Relaxed structures: C2/c Nb2O5(001) on Pmn21 AgCu2PS4(010)

3 cells of Nb2O5(001) on 2 of AgCu2PS4(010), with [130] along [101]; the film is strained by +3.8% and −3.7% in the plane and +0.3% along its normal. The learned potential PET-MAD placed the film on the substrate, for up to three pairs of terminations. DFT then relaxed up to 6 Å on each side of the interface, with the rest of the substrate held and the rest of the film rigid, and the same atoms of each slab alone.

The interface (12 Ag, 24 Cu, 42 Nb, 105 O, 12 P and 48 S atoms), relaxed in r2SCAN+rVV10:
243
Lattice="6.148 7.5813 0 -6.148 7.5813 0 0 0 51.2" pbc="T T F"
S -0.814 2.127 6.769
S -0.813 5.477 6.781
S -0.814 9.708 6.769
S -0.813 13.058 6.781
S 2.015 3.796 7.276
S 2.015 11.377 7.276
Cu -2.886 5.6 7.572
Cu 3.262 5.6 7.572
Cu -2.884 9.573 7.567
Cu 3.264 9.573 7.567
P -0.052 3.799 7.676
P -0.052 11.38 7.676
Ag -0.065 7.596 8.01
Ag 6.083 7.596 8.01
S -3.685 7.587 8.192
S 2.463 7.587 8.192
Ag -3.074 3.795 9.745
S -0.529 3.792 9.737
Ag 3.074 3.795 9.745
S -0.529 11.373 9.737
P -3.097 7.584 10.187
P 3.051 7.584 10.187
S -1.036 7.581 10.381
S 5.112 7.581 10.381
Cu 0.013 1.934 10.91
Cu 0.007 5.644 10.915
Cu 0.013 9.515 10.91
Cu 0.007 13.225 10.915
S -3.873 5.887 11.084
S 2.275 5.887 11.084
S -3.869 9.283 11.084
S 2.279 9.283 11.084
S -0.786 2.115 13.076
S -0.786 5.466 13.076
S -0.786 9.696 13.076
S -0.786 13.048 13.076
Cu -3.043 5.706 13.22
Cu 3.105 5.706 13.22
Cu -3.043 9.456 13.22
Cu 3.105 9.456 13.22
S 2.034 3.791 13.813
S 2.034 11.372 13.813
P -0.024 3.791 14.021
P -0.024 11.372 14.021
Ag -6.136 7.581 14.266
Ag 0.013 7.581 14.266
S -3.637 7.581 14.367
S 2.511 7.581 14.367
S -0.563 3.791 16.022
S -0.563 11.372 16.022
Ag -3.062 3.791 16.123
Ag -3.062 11.372 16.123
P -3.098 7.581 16.369
P 3.05 7.581 16.369
S -1.04 7.581 16.576
S 5.108 7.581 16.576
Cu 0.031 1.916 17.17
Cu 0.031 5.666 17.17
Cu 0.031 9.497 17.17
Cu 0.031 13.247 17.17
S -3.86 5.906 17.314
S 2.288 5.906 17.314
S -3.86 9.257 17.314
S 2.288 9.257 17.314
S -0.784 2.089 19.305
S -0.793 5.48 19.306
S -0.785 9.676 19.317
S -0.786 13.073 19.308
Cu -3.06 5.736 19.479
Cu 3.1 5.701 19.459
Cu 3.096 9.445 19.471
Cu -3.046 9.465 19.458
S 2.032 11.376 20.04
S 2.047 3.792 20.094
P -0.026 3.79 20.222
P -0.032 11.372 20.228
S -3.632 7.612 20.649
Ag 0.001 7.562 20.626
S 2.517 7.569 20.637
Ag 6.134 7.588 20.63
S -0.606 3.794 22.199
S -0.611 11.395 22.218
Ag 3.037 11.387 22.39
Ag 3.03 3.83 22.479
P -3.096 7.581 22.68
P 3.012 7.61 22.665
Cu 0.223 13.366 22.841
Cu 0.134 1.811 22.899
S -1.05 7.638 22.95
S 5.072 7.563 23.004
Cu 0.047 5.723 23.16
Cu 0.144 9.531 23.207
S -3.838 5.917 23.608
S 2.228 5.944 23.631
S -3.907 9.267 23.628
S 2.329 9.278 23.613
O -0.421 5.009 24.986
O -0.383 9.997 25.128
O -5.811 7.653 25.499
O 0.552 2.565 25.946
O 0.635 7.514 26.032
O 0.716 12.494 26.078
O -2.418 3.483 26.229
O 3.968 6.133 26.222
O -2.429 8.425 26.297
Nb -0.54 4.035 26.416
Nb -4.301 8.776 26.538
Nb -0.589 8.978 26.525
Nb 2.068 6.442 26.654
Nb -0.356 14.043 26.658
Nb 2.019 11.416 26.92
O 1.295 4.843 27.244
O 1.248 9.773 27.393
O -4.723 7.213 27.576
O -1.202 5.49 27.725
O 5.069 7.976 27.827
O -1.196 10.475 27.791
O -4.043 9.866 28.006
O 2.297 7.351 28.168
O -3.839 4.774 28.399
O -0.318 2.984 28.671
O -0.24 7.977 28.69
O -0.225 13.049 28.66
Nb 1.47 3.759 29.285
O 3.231 4.544 29.269
Nb -1.099 6.348 29.308
Nb 4.988 8.96 29.34
O 3.221 9.619 29.3
Nb -1.16 11.455 29.314
Nb 1.448 8.882 29.391
Nb -4.599 6.427 29.491
O -2.849 7.1 29.477
O 0.581 5.423 29.96
O 0.566 10.499 30.012
O -5.584 7.997 30.056
O -1.853 4.784 30.489
O 4.272 7.34 30.502
O -1.875 9.872 30.5
O 1.515 2.832 30.814
O 1.516 7.891 30.884
O 1.506 12.961 30.96
O -0.927 2.199 31.376
O -0.927 7.253 31.376
O -0.927 12.308 31.376
Nb -1.853 3.82 31.994
O 2.544 5.634 32.026
Nb 4.295 6.347 31.994
O -3.604 8.161 32.026
Nb -1.853 8.874 31.994
O 2.544 10.688 32.026
Nb 0.784 1.301 32.077
Nb 0.784 6.355 32.077
Nb 0.784 11.409 32.077
O -0.118 4.735 32.701
O -0.118 9.789 32.701
O -0.118 14.843 32.701
O -2.564 5.391 33.162
O 3.584 7.918 33.162
O -2.564 10.445 33.162
O 0.842 2.266 33.587
O 0.842 7.32 33.587
O 0.842 12.374 33.587
O -1.61 2.927 34.057
O -1.61 7.981 34.057
O -1.61 13.035 34.057
O 1.88 4.543 34.726
Nb -2.51 6.356 34.672
O -4.268 7.07 34.726
Nb 3.638 8.883 34.672
O 1.88 9.597 34.726
Nb -2.51 11.41 34.672
Nb 0.125 3.837 34.759
Nb 0.125 8.891 34.759
Nb 0.125 13.946 34.759
O -0.798 5.456 35.376
O 5.349 7.983 35.376
O -0.799 10.51 35.376
O -3.23 4.786 35.854
O 2.918 7.313 35.854
O -3.23 9.84 35.854
O 0.122 2.868 36.266
O 0.121 7.922 36.266
O 0.122 12.976 36.266
O -2.314 7.253 36.746
O 3.834 9.78 36.746
O -2.314 12.308 36.746
Nb -0.603 1.301 37.447
O 1.157 5.634 37.396
Nb 2.908 6.347 37.364
Nb -0.603 6.355 37.447
O -4.991 8.161 37.396
Nb -3.24 8.874 37.364
O 1.157 10.688 37.396
Nb -0.603 11.409 37.447
Nb 2.908 11.401 37.364
O -1.505 4.735 38.071
O 4.643 7.262 38.071
O -1.505 9.789 38.071
O 2.197 2.864 38.532
O -3.951 5.391 38.532
O 2.197 7.918 38.532
O -0.587 2.273 38.959
O -0.587 7.327 38.959
O -0.587 12.381 38.959
O 3.127 5.457 39.431
O -3.021 7.984 39.431
O 3.127 10.511 39.431
Nb 2.25 3.836 40.025
Nb -3.898 6.363 40.025
Nb 2.25 8.89 40.025
O 0.462 4.552 40.141
O -5.686 7.079 40.141
O 0.462 9.606 40.141
Nb -1.281 3.839 40.162
Nb 4.867 6.367 40.162
Nb -1.281 8.894 40.162
O -2.229 5.433 40.752
O 3.918 7.96 40.752
O -2.23 10.487 40.752
O 1.377 2.244 41.121
O 1.377 7.298 41.121
O 1.377 12.353 41.121
O -1.331 2.92 41.727
O -1.331 7.974 41.727
O -1.331 13.029 41.727
O 2.377 4.722 42.072
O -3.771 7.249 42.072
O 2.377 9.776 42.072
Nb 1.635 6.374 42.608
Nb -4.513 8.901 42.608
Nb 1.635 11.428 42.608
Nb -2.026 6.502 43.023
Nb 4.122 9.029 43.023
Nb -2.026 11.556 43.023
O -0.115 0.987 43.271
O -0.115 6.042 43.271
O -0.115 11.096 43.271
O -3.234 4.953 43.428
O 2.914 7.48 43.428
O -3.234 10.007 43.428
O 3.827 4.905 44.416
O -2.321 7.433 44.416
O 3.827 9.96 44.416

The strained slab of C2/c Nb2O5(001) alone (42 Nb and 105 O atoms), relaxed in r2SCAN+rVV10:
147
Lattice="6.148 7.5813 0 -6.148 7.5813 0 0 0 33.6" pbc="T T F"
O -0.074 4.931 7.135
O -0.073 9.986 7.135
O -0.073 15.04 7.135
O 0.793 2.431 8.116
O 0.793 7.485 8.116
O 0.793 12.539 8.117
O -2.319 3.545 8.267
O 3.829 6.072 8.267
O -2.319 8.599 8.267
Nb -0.404 3.98 8.504
Nb -0.404 9.034 8.504
Nb -0.404 14.088 8.504
Nb 2.076 6.381 8.925
Nb -4.072 8.908 8.925
Nb 2.076 11.435 8.925
O 1.343 4.724 9.475
O -4.805 7.251 9.475
O 1.343 9.778 9.475
O -1.097 5.458 9.806
O 5.051 7.985 9.806
O -1.097 10.513 9.806
O -3.803 4.79 10.408
O 2.345 7.317 10.408
O -3.803 9.844 10.408
O -0.193 2.915 10.796
O -0.193 7.97 10.796
O -0.193 13.024 10.796
O 3.26 4.576 11.395
Nb -1.141 6.381 11.365
O -2.888 7.104 11.395
Nb 5.007 8.909 11.365
O 3.26 9.631 11.395
Nb -1.141 11.436 11.365
Nb 1.48 3.851 11.51
Nb -4.668 6.378 11.51
Nb 1.48 8.905 11.51
O 0.588 5.473 12.1
O -5.56 8 12.1
O 0.588 10.527 12.1
O -1.846 4.818 12.569
O 4.302 7.345 12.569
O -1.846 9.872 12.569
O 1.532 2.891 13.019
O 1.532 7.945 13.019
O 1.532 12.999 13.019
O -0.928 2.214 13.456
O -0.928 7.268 13.456
O -0.928 12.322 13.456
Nb -1.854 3.835 14.074
O 2.542 5.649 14.105
Nb 4.294 6.362 14.074
O -3.606 8.176 14.105
Nb -1.854 8.889 14.074
O 2.542 10.703 14.105
Nb 0.783 1.316 14.157
Nb 0.783 6.37 14.157
Nb 0.783 11.424 14.157
O -0.119 4.75 14.781
O -0.119 9.804 14.781
O -0.119 14.858 14.781
O -2.565 5.406 15.241
O 3.583 7.933 15.241
O -2.565 10.46 15.241
O 0.841 2.281 15.667
O 0.841 7.335 15.667
O 0.841 12.389 15.667
O -1.611 2.941 16.136
O -1.611 7.995 16.136
O -1.611 13.05 16.136
Nb 0.124 3.852 16.838
O 1.879 4.558 16.805
Nb -2.511 6.371 16.752
O -4.269 7.085 16.805
Nb 0.124 8.906 16.838
Nb 3.637 8.898 16.752
O 1.879 9.612 16.805
Nb -2.511 11.425 16.752
Nb 0.124 13.96 16.838
O -0.8 5.471 17.455
O 5.348 7.998 17.455
O -0.8 10.525 17.455
O -3.231 4.801 17.933
O 2.916 7.328 17.933
O -3.232 9.855 17.933
O 0.12 2.882 18.345
O 0.12 7.937 18.345
O 0.12 12.991 18.345
O 3.833 4.741 18.825
O -2.315 7.268 18.825
O 3.833 9.795 18.825
Nb 2.907 6.362 19.443
Nb -3.241 8.889 19.443
Nb 2.907 11.416 19.443
Nb -0.604 1.316 19.526
O 1.156 5.649 19.475
Nb -0.604 6.37 19.526
O -4.992 8.176 19.475
O 1.156 10.703 19.475
Nb -0.604 11.424 19.526
O -1.506 4.75 20.15
O 4.642 7.277 20.15
O -1.506 9.804 20.15
O 2.196 2.878 20.611
O -3.952 5.406 20.611
O 2.196 7.933 20.611
O -0.589 2.287 21.038
O -0.589 7.342 21.038
O -0.588 12.396 21.038
O 3.126 5.472 21.511
O -3.022 7.999 21.511
O 3.126 10.526 21.511
Nb 2.249 3.851 22.105
Nb -3.899 6.378 22.105
Nb 2.249 8.905 22.105
Nb -1.282 3.854 22.242
O 0.461 4.566 22.22
Nb 4.866 6.381 22.242
O -5.687 7.094 22.22
Nb -1.282 8.908 22.242
O 0.461 9.621 22.22
O -2.231 5.447 22.831
O 3.917 7.974 22.831
O -2.231 10.501 22.831
O 1.376 2.259 23.2
O 1.376 7.313 23.2
O 1.376 12.367 23.2
O -1.332 2.935 23.807
O -1.332 7.989 23.807
O -1.332 13.043 23.807
O 2.376 4.737 24.151
O -3.772 7.264 24.151
O 2.376 9.791 24.151
Nb 1.634 6.388 24.688
Nb -4.514 8.916 24.688
Nb 1.634 11.443 24.688
Nb -2.027 6.517 25.103
Nb 4.121 9.044 25.103
Nb -2.027 11.571 25.103
O -0.116 1.002 25.35
O -0.116 6.056 25.35
O -0.116 11.111 25.35
O -3.235 4.968 25.507
O 2.913 7.495 25.507
O -3.235 10.022 25.507
O 3.826 4.92 26.495
O -2.322 7.447 26.495
O 3.826 9.974 26.495
